Relaxed structures from a DFT study of Ge on Si's site next to interstitial Li in Si (Fd-3m)

They can include metastable forms, forms that only their symmetry keeps from distorting, and reference structures, such as a clean host or a free molecule. Many lattices were held, and may come from another functional. Learned potentials proposed many of the starting structures, and made any amorphous part.

A supercell with the defect (1 Ge, 1 Li and 215 Si atoms, charge +1), relaxed in r2SCAN:
217
Lattice="16.3327 0 0 0 0 16.3327 0 -16.3327 0" pbc="T T T"
Si 6.125 -15.651 0.682
Si 0.723 -15.614 0.722
Si 11.565 -15.649 0.685
Si 3.409 -12.924 0.684
Si 8.846 -12.929 0.681
Si 14.292 -12.92 0.686
Si 0.682 -10.207 0.682
Si 6.125 -10.209 0.682
Si 11.567 -10.209 0.682
Si 3.404 -7.487 0.682
Si 8.839 -7.493 0.685
Si 14.29 -7.491 0.682
Si 0.685 -4.768 0.685
Si 6.123 -4.766 0.682
Si 11.529 -4.808 0.724
Si 3.408 -2.041 0.681
Si 8.836 -2.043 0.686
Si 14.29 -2.042 0.701
Si 4.766 -14.289 2.042
Si 10.205 -14.288 2.045
Si 2.043 -11.566 2.042
Si 7.486 -11.569 2.042
Si 12.929 -11.565 2.046
Si 4.765 -8.847 2.042
Si 10.206 -8.849 2.043
Si 15.654 -8.848 2.043
Si 2.046 -6.128 2.045
Si 7.483 -6.126 2.043
Si 4.765 -3.404 2.043
Si 15.66 -3.41 2.047
Si 7.482 -0.679 2.046
Si 12.923 -0.673 2.048
Si 15.647 -14.278 2.054
Si 12.936 -6.14 2.057
Si 10.194 -3.397 2.055
Si 2.057 -0.686 2.056
Si 8.845 -15.652 3.404
Si 14.292 -15.652 3.408
Si 3.41 -15.649 3.41
Si 0.684 -12.924 3.409
Si 6.125 -12.929 3.404
Si 11.568 -12.929 3.404
Si 3.404 -10.207 3.404
Si 8.845 -10.209 3.404
Si 14.291 -10.207 3.405
Si 0.681 -7.487 3.404
Si 6.124 -7.487 3.404
Si 11.564 -7.494 3.411
Si 3.404 -4.765 3.404
Si 8.839 -4.768 3.41
Si 14.29 -4.765 3.408
Si 0.681 -2.041 3.408
Si 6.123 -2.042 3.405
Si 11.568 -2.043 3.408
Si 2.044 -14.289 4.765
Si 7.485 -14.29 4.764
Si 12.929 -14.289 4.765
Si 4.765 -11.568 4.764
Si 10.207 -11.568 4.764
Si 15.653 -11.566 4.766
Si 2.043 -8.847 4.764
Si 7.485 -8.847 4.764
Si 12.931 -8.849 4.766
Si 4.765 -6.126 4.764
Si 10.206 -6.126 4.766
Si 15.654 -6.127 4.765
Si 2.044 -3.404 4.764
Si 7.483 -3.402 4.766
Si 12.93 -3.403 4.767
Si 4.766 -0.68 4.765
Si 10.206 -0.679 4.765
Si 15.653 -0.68 4.766
Si 0.682 -15.651 6.125
Si 6.123 -15.651 6.123
Si 11.567 -15.651 6.124
Si 3.404 -12.929 6.126
Si 8.845 -12.929 6.124
Si 14.291 -12.929 6.125
Si 0.682 -10.208 6.125
Si 6.125 -10.208 6.125
Si 11.567 -10.207 6.124
Si 3.404 -7.487 6.124
Si 8.845 -7.487 6.126
Si 14.291 -7.488 6.124
Si 0.682 -4.766 6.124
Si 6.125 -4.766 6.125
Si 11.567 -4.766 6.125
Si 3.405 -2.042 6.123
Si 8.846 -2.042 6.125
Si 14.291 -2.042 6.125
Si 4.765 -14.289 7.484
Si 10.207 -14.289 7.482
Si 15.655 -14.289 7.484
Si 2.043 -11.568 7.485
Si 7.486 -11.568 7.485
Si 12.931 -11.563 7.48
Si 4.765 -8.847 7.485
Si 10.207 -8.847 7.485
Si 15.653 -8.849 7.483
Si 2.043 -6.126 7.483
Si 7.485 -6.125 7.485
Si 12.929 -6.129 7.481
Si 4.767 -3.402 7.483
Si 10.207 -3.404 7.484
Si 15.654 -3.403 7.482
Si 2.047 -0.678 7.481
Si 7.481 -0.681 7.48
Si 12.93 -0.68 7.481
Si 3.404 -15.652 8.845
Si 14.29 -15.653 8.841
Si 8.835 -15.648 8.835
Si 0.681 -12.929 8.845
Si 6.124 -12.929 8.845
Si 11.565 -12.919 8.836
Si 3.404 -10.209 8.845
Si 8.845 -10.207 8.845
Si 14.291 -10.208 8.846
Si 0.684 -7.492 8.84
Si 6.125 -7.487 8.846
Si 11.568 -7.487 8.846
Si 3.409 -4.768 8.84
Si 8.846 -4.765 8.846
Si 14.292 -4.769 8.837
Si 0.686 -2.043 8.837
Si 6.125 -2.042 8.846
Si 11.569 -2.041 8.841
Si 2.046 -14.287 10.203
Si 7.483 -14.289 10.206
Si 12.937 -14.271 10.187
Si 4.765 -11.568 10.206
Si 10.207 -11.565 10.206
Si 15.655 -11.567 10.206
Si 2.044 -8.848 10.206
Si 7.485 -8.847 10.206
Si 12.929 -8.848 10.206
Si 4.766 -6.126 10.206
Si 10.205 -6.128 10.204
Si 15.647 -6.138 10.195
Si 2.055 -3.396 10.194
Si 7.485 -3.404 10.206
Si 12.925 -3.416 10.195
Si 4.766 -0.678 10.205
Si 10.188 -0.686 10.188
Si 15.667 -0.673 10.195
Si 11.506 -15.589 11.505
Si 0.723 -4.806 11.531
Si 14.313 -2.063 11.528
Si 6.124 -15.651 11.568
Si 0.686 -15.648 11.565
Si 3.404 -12.928 11.568
Si 8.835 -12.919 11.565
Si 14.29 -12.924 11.569
Si 0.682 -10.208 11.568
Si 6.123 -10.206 11.567
Si 11.567 -10.207 11.568
Si 3.41 -7.493 11.565
Si 8.845 -7.487 11.569
Si 14.292 -7.491 11.569
Si 6.125 -4.765 11.568
Si 11.565 -4.768 11.565
Si 3.408 -2.042 11.568
Si 8.841 -2.041 11.57
Si 4.766 -14.289 12.928
Si 10.188 -14.271 12.936
Si 15.667 -14.279 12.923
Si 2.047 -11.564 12.928
Si 7.481 -11.563 12.93
Si 12.93 -11.565 12.929
Si 4.766 -8.849 12.93
Si 10.206 -8.848 12.928
Si 15.653 -8.849 12.929
Si 2.057 -6.139 12.936
Si 7.482 -6.129 12.928
Si 12.923 -6.131 12.923
Si 15.705 -3.455 12.884
Si 4.767 -3.403 12.929
Si 10.196 -3.417 12.924
Si 2.049 -0.672 12.922
Si 7.482 -0.68 12.929
Ge 12.877 -0.628 12.877
Si 3.408 -15.651 14.292
Si 8.841 -15.653 14.29
Si 14.313 -15.611 14.312
Si 0.686 -12.92 14.292
Si 6.125 -12.929 14.291
Si 11.569 -12.925 14.29
Si 3.405 -10.207 14.292
Si 8.846 -10.208 14.291
Si 14.291 -10.208 14.292
Si 0.681 -7.491 14.291
Si 6.123 -7.488 14.292
Si 11.568 -7.492 14.293
Si 3.408 -4.765 14.29
Si 8.836 -4.77 14.293
Si 14.29 -4.785 14.291
Si 11.528 -2.065 14.314
Si 0.702 -2.041 14.29
Si 6.124 -2.042 14.292
Li 14.288 -2.039 14.288
Si 2.055 -14.278 15.646
Si 10.194 -6.139 15.647
Si 7.485 -14.289 15.653
Si 12.925 -14.279 15.666
Si 4.767 -11.566 15.651
Si 10.207 -11.568 15.653
Si 15.654 -11.565 15.653
Si 2.044 -8.848 15.654
Si 7.483 -8.849 15.652
Si 12.93 -8.85 15.653
Si 4.765 -6.127 15.654
Si 15.66 -6.131 15.659
Si 12.883 -3.457 15.706
Si 2.048 -3.41 15.659
Si 7.482 -3.404 15.653
Si 4.767 -0.68 15.652
Si 10.196 -0.675 15.666
Si 15.705 -0.634 15.704
